Relaxed structures: I-42m Zr3GeO8(101) on P-3m1 CaMg2N2(0001)

3 cells of Zr3GeO8(101) on 8 of CaMg2N2(0001), with [11-1] along [1-100]; the film is strained by +2.4% and −3.6% in the plane and +0.9% along its normal. The learned potential PET-MAD placed the film on the substrate, for up to three pairs of terminations. DFT then relaxed up to 6 Å on each side of the interface, with the rest of the substrate held and the rest of the film rigid, and the same atoms of each slab alone.

The interface (24 Ca, 12 Ge, 48 Mg, 48 N, 96 O and 36 Zr atoms), relaxed in r2SCAN+rVV10:
264
Lattice="0 6.1023 0 -14.0926 0 0 0 0 50.4" pbc="T T F"
Mg -12.331 1.019 7.045
Mg -8.808 1.019 7.045
Mg -5.285 1.019 7.045
Mg -1.761 1.019 7.045
Mg -10.569 4.07 7.045
Mg -7.046 4.07 7.045
Mg -3.523 4.07 7.045
Mg 0 4.07 7.045
N -10.569 2.035 7.637
N -7.046 2.035 7.637
N -3.522 2.035 7.637
N 0.001 2.035 7.637
N -12.33 5.086 7.637
N -8.807 5.086 7.637
N -5.284 5.086 7.637
N -1.761 5.086 7.637
Ca -14.086 0.004 9.239
Ca -10.563 0.004 9.239
Ca -7.04 0.004 9.239
Ca -3.517 0.004 9.239
Ca -12.324 3.055 9.239
Ca -8.801 3.055 9.239
Ca -5.278 3.055 9.239
Ca -1.755 3.055 9.239
N -12.33 1.017 10.864
N -8.807 1.017 10.864
N -5.284 1.017 10.864
N -1.761 1.017 10.864
N -10.569 4.068 10.864
N -7.045 4.068 10.864
N -3.522 4.068 10.864
N 0.001 4.068 10.864
Mg -10.569 2.034 11.41
Mg -7.046 2.034 11.41
Mg -3.523 2.034 11.41
Mg 0.001 2.034 11.41
Mg -12.33 5.085 11.41
Mg -8.807 5.085 11.41
Mg -5.284 5.085 11.41
Mg -1.761 5.085 11.41
Mg -12.331 1.017 13.099
Mg -8.808 1.017 13.099
Mg -5.285 1.017 13.099
Mg -1.762 1.017 13.099
Mg -10.569 4.068 13.099
Mg -7.046 4.068 13.099
Mg -3.523 4.068 13.099
Mg 0 4.068 13.099
N -10.569 2.034 13.657
N -7.046 2.034 13.657
N -3.523 2.034 13.657
N 0 2.034 13.657
N -12.331 5.085 13.657
N -8.808 5.085 13.657
N -5.285 5.085 13.657
N -1.762 5.085 13.657
Ca -10.569 0 15.274
Ca -7.046 0 15.274
Ca -3.523 0 15.274
Ca 0 0 15.274
Ca -12.331 3.051 15.274
Ca -8.808 3.051 15.274
Ca -5.285 3.051 15.274
Ca -1.762 3.051 15.274
N -12.331 1.017 16.89
N -8.808 1.017 16.89
N -5.285 1.017 16.89
N -1.762 1.017 16.89
N -10.569 4.068 16.89
N -7.046 4.068 16.89
N -3.523 4.068 16.89
N 0 4.068 16.89
Mg -10.569 2.034 17.448
Mg -7.046 2.034 17.448
Mg -3.523 2.034 17.448
Mg 0 2.034 17.448
Mg -12.331 5.085 17.448
Mg -8.808 5.085 17.448
Mg -5.285 5.085 17.448
Mg -1.762 5.085 17.448
Mg -12.343 1.017 19.144
Mg -8.817 1.026 19.141
Mg -5.266 1.024 19.143
Mg -1.763 1.004 19.144
Mg -10.556 4.06 19.123
Mg -3.536 4.091 19.149
Mg -0.006 4.071 19.135
Mg -7.036 4.04 19.152
N -10.567 2.034 19.692
N -7.044 2 19.717
N -3.521 2.042 19.699
N -0.007 2.048 19.692
N -12.327 5.07 19.683
N -8.797 5.096 19.699
N -5.296 5.106 19.7
N -1.758 5.077 19.704
Ca -7.036 6.023 21.232
Ca 0.001 0.049 21.337
Ca -12.276 3.049 21.267
Ca -1.864 3.005 21.261
Ca -8.789 3.142 21.334
Ca -10.675 6.03 21.277
Ca -5.257 3.104 21.357
Ca -3.455 6.093 21.404
N -12.361 0.999 22.636
N -7.014 4.105 22.587
N -1.696 1.022 22.767
N -10.508 4.091 22.773
N -3.538 4.094 22.753
Mg -10.88 2.097 23.525
Mg -14.055 1.914 23.569
Mg -5.421 4.966 23.647
N -5.101 1.056 23.73
Mg -3.201 2.204 23.749
Mg -8.742 4.912 23.724
Mg -1.949 5.128 23.703
N -13.887 4.055 23.758
Mg -12.02 5.226 23.767
Mg -6.981 2.329 23.902
N -8.865 1.152 23.96
O -7.931 3.618 25.21
O -11.304 1.974 25.406
O -1.994 4.208 25.432
O -6.032 5.2 25.55
O -2.964 1.779 25.692
Zr -4.73 0.684 25.808
Zr -9.3 2.205 25.786
Zr -14.034 4.455 25.799
O -12.217 5.555 25.757
O -0.402 0.352 26.441
O -5.295 2.47 26.56
O -9.748 4.287 26.572
Zr -7.709 5.157 26.737
Zr -12.504 1.169 26.869
O -7.923 1.162 26.879
Zr -3.196 3.415 26.897
O -12.854 3.279 27.038
O -3.45 5.545 27.055
O -10.538 1.969 27.801
O -1.233 4.11 27.822
O -5.932 0.075 27.899
Zr -11.163 4.214 27.924
Zr -1.776 0.237 27.972
Zr -6.491 2.147 28.159
O -7.442 3.934 28.337
O -2.742 1.988 28.413
O -12.1 5.984 28.458
O -14.057 1.611 28.642
O -4.651 3.679 28.669
O -9.298 5.668 28.664
Ge -9.821 1.143 29.21
Ge -0.443 3.227 29.173
Ge -5.117 5.286 29.201
O -8.298 1.932 29.707
O -10.426 3.712 29.813
O -13.07 3.988 29.786
O -1.046 5.782 29.835
O -3.638 6.044 29.787
O -5.688 1.707 29.928
Zr -8.467 4.19 30.241
Zr -13.155 0.092 30.269
Zr -3.691 2.152 30.279
O -10.982 1.26 30.54
O -1.623 3.292 30.509
O -6.332 5.321 30.497
O -13.453 1.861 31.257
O -4.058 3.895 31.257
O -8.756 5.929 31.257
Zr -7.077 1.121 31.452
Zr -11.775 3.156 31.452
Zr -2.38 5.19 31.452
O -2.531 1.185 31.657
O -7.228 3.219 31.657
O -11.926 5.253 31.657
O -5.129 1.844 32.358
O -9.827 3.878 32.358
O -0.432 5.912 32.358
Zr -10.321 0.063 32.567
Zr -0.926 2.097 32.567
Zr -5.624 4.131 32.567
O -11.297 1.822 33.058
O -1.902 3.856 33.058
O -6.6 5.89 33.058
O -8.551 1.493 33.152
O -13.248 3.527 33.152
O -3.853 5.561 33.152
Ge -4.309 1.07 33.735
Ge -9.006 3.104 33.735
Ge -13.704 5.138 33.735
O -2.8 1.8 34.326
O -7.498 3.834 34.326
O -12.195 5.868 34.326
O -0.175 1.548 34.405
O -4.873 3.583 34.405
O -9.571 5.617 34.405
Zr -12.283 1.986 34.841
Zr -2.888 4.021 34.841
Zr -7.585 6.055 34.841
O -5.423 1.123 35.116
O -10.12 3.157 35.116
O -0.725 5.191 35.116
O -7.879 1.726 35.814
O -12.576 3.76 35.814
O -3.181 5.794 35.814
Zr -1.503 0.986 36.008
Zr -6.2 3.02 36.008
Zr -10.898 5.054 36.008
O -11.049 1.05 36.214
O -1.654 3.084 36.214
O -6.351 5.118 36.214
O -13.647 1.708 36.915
O -4.252 3.742 36.915
O -8.95 5.777 36.915
Zr -9.444 1.962 37.124
Zr -0.049 3.996 37.124
Zr -4.747 6.03 37.124
O -5.723 1.687 37.615
O -10.42 3.721 37.615
O -1.025 5.755 37.615
O -2.976 1.358 37.709
O -7.674 3.392 37.709
O -12.371 5.426 37.709
Ge -12.875 0.919 38.325
Ge -3.48 2.953 38.325
Ge -8.177 4.987 38.325
O -11.402 1.704 38.858
O -2.007 3.738 38.858
O -6.705 5.772 38.858
O -8.78 1.459 39.055
O -13.477 3.493 39.055
O -4.082 5.527 39.055
Zr -6.781 1.896 39.316
Zr -11.478 3.93 39.316
Zr -2.083 5.964 39.316
O -14.045 0.937 39.657
O -4.65 2.971 39.657
O -9.347 5.005 39.657
O -2.44 1.583 40.33
O -7.138 3.617 40.33
O -11.835 5.651 40.33
Zr -10.166 0.759 40.663
Zr -0.77 2.793 40.663
Zr -5.468 4.827 40.663
O -5.723 0.934 40.864
O -10.421 2.969 40.864
O -1.026 5.003 40.864
Zr -4.003 1.989 41.815
Zr -8.701 4.023 41.815
Zr -13.398 6.057 41.815
O -8.15 1.836 41.968
O -12.847 3.87 41.968
O -3.452 5.904 41.968
O -0.277 1.611 42.102
O -4.974 3.645 42.102
O -9.672 5.679 42.102
O -11.747 1.222 42.248
O -2.352 3.256 42.248
O -7.049 5.29 42.248
Ge -6.766 0.917 42.459
Ge -11.463 2.951 42.459
Ge -2.068 4.985 42.459
O -5.389 1.365 43.372
O -10.087 3.399 43.372
O -0.692 5.434 43.372

The strained slab of I-42m Zr3GeO8(101) alone (12 Ge, 96 O and 36 Zr atoms), relaxed in r2SCAN+rVV10:
144
Lattice="0 6.1023 0 -14.0926 0 0 0 0 32" pbc="T T F"
O -10.937 1.779 6.941
O -1.543 3.814 6.941
O -6.24 5.849 6.941
O -3.033 1.589 7.131
O -7.729 3.622 7.133
O -12.428 5.657 7.131
Zr -4.594 0.482 7.685
Zr -9.291 2.516 7.685
Zr -13.989 4.55 7.685
O -0.429 0.322 8.294
Zr -12.323 1.153 8.281
O -5.126 2.356 8.295
Zr -2.929 3.187 8.282
O -9.824 4.39 8.294
Zr -7.626 5.221 8.283
O -8.003 1.226 8.614
O -12.7 3.26 8.613
O -3.305 5.295 8.613
O -10.511 2.024 9.505
O -1.116 4.058 9.505
O -5.814 6.092 9.505
Zr -1.751 0.156 9.77
Zr -6.449 2.19 9.77
Zr -11.146 4.224 9.77
O -2.735 1.922 9.996
O -7.432 3.956 9.997
O -12.13 5.99 9.996
O -14.059 1.584 10.408
O -4.663 3.618 10.408
O -9.362 5.652 10.408
Ge -9.797 1.156 10.903
Ge -0.402 3.19 10.904
Ge -5.1 5.224 10.904
O -8.292 1.942 11.419
O -12.989 3.976 11.419
O -3.594 6.01 11.419
O -5.684 1.641 11.568
O -10.382 3.675 11.568
O -0.986 5.709 11.568
Zr -13.103 0.123 11.915
Zr -3.708 2.158 11.915
Zr -8.406 4.191 11.915
O -11.021 1.246 12.184
O -1.626 3.28 12.185
O -6.323 5.315 12.185
O -13.439 1.857 12.949
O -4.044 3.891 12.949
O -8.742 5.925 12.949
Zr -7.064 1.117 13.144
Zr -11.761 3.152 13.144
Zr -2.366 5.186 13.144
O -2.517 1.181 13.349
O -7.215 3.215 13.349
O -11.912 5.25 13.349
O -5.115 1.84 14.051
O -9.813 3.874 14.051
O -0.418 5.908 14.051
Zr -10.307 0.059 14.259
Zr -0.912 2.093 14.259
Zr -5.61 4.127 14.259
O -8.537 1.489 14.844
O -11.283 1.818 14.751
O -13.235 3.523 14.844
O -1.888 3.852 14.751
O -3.84 5.557 14.844
O -6.586 5.886 14.751
Ge -4.295 1.066 15.428
Ge -8.992 3.1 15.428
Ge -13.69 5.134 15.428
O -2.787 1.796 16.018
O -7.484 3.83 16.018
O -12.181 5.864 16.018
O -0.162 1.544 16.097
O -4.859 3.579 16.097
O -9.557 5.613 16.097
Zr -12.269 1.982 16.533
Zr -2.874 4.016 16.533
Zr -7.571 6.051 16.533
O -5.409 1.119 16.808
O -10.106 3.153 16.808
O -0.711 5.187 16.808
O -7.865 1.722 17.506
O -12.562 3.756 17.506
O -3.167 5.79 17.506
Zr -1.489 0.982 17.701
Zr -6.186 3.016 17.701
Zr -10.884 5.05 17.701
O -11.035 1.046 17.906
O -1.64 3.08 17.906
O -6.338 5.114 17.906
O -13.634 1.704 18.608
O -4.239 3.738 18.608
O -8.936 5.772 18.608
Zr -9.431 1.958 18.816
Zr -0.035 3.992 18.816
Zr -4.733 6.026 18.816
O -5.709 1.683 19.307
O -10.406 3.717 19.307
O -1.011 5.751 19.307
O -2.963 1.354 19.401
O -7.66 3.388 19.401
O -12.358 5.422 19.401
Ge -12.861 0.915 20.018
Ge -3.466 2.949 20.018
Ge -8.163 4.983 20.018
O -11.388 1.7 20.551
O -1.993 3.734 20.551
O -6.691 5.768 20.551
O -8.766 1.455 20.747
O -13.463 3.489 20.747
O -4.068 5.523 20.747
Zr -6.767 1.892 21.008
Zr -11.465 3.926 21.008
Zr -2.07 5.96 21.008
O -14.031 0.933 21.349
O -4.636 2.967 21.349
O -9.334 5.001 21.349
O -2.426 1.579 22.022
O -7.124 3.613 22.022
O -11.821 5.647 22.022
Zr -10.152 0.755 22.355
Zr -0.757 2.789 22.355
Zr -5.454 4.823 22.355
O -5.71 0.93 22.556
O -10.407 2.965 22.556
O -1.012 4.999 22.556
Zr -3.99 1.985 23.507
Zr -8.687 4.019 23.507
Zr -13.385 6.053 23.507
O -8.136 1.832 23.66
O -12.833 3.866 23.66
O -3.438 5.9 23.66
O -0.263 1.606 23.795
O -4.961 3.641 23.795
O -9.658 5.675 23.795
O -11.733 1.218 23.94
O -2.338 3.252 23.94
O -7.035 5.287 23.94
Ge -6.752 0.913 24.152
Ge -11.45 2.947 24.152
Ge -2.054 4.981 24.152
O -5.376 1.361 25.064
O -10.073 3.395 25.064
O -0.678 5.429 25.064
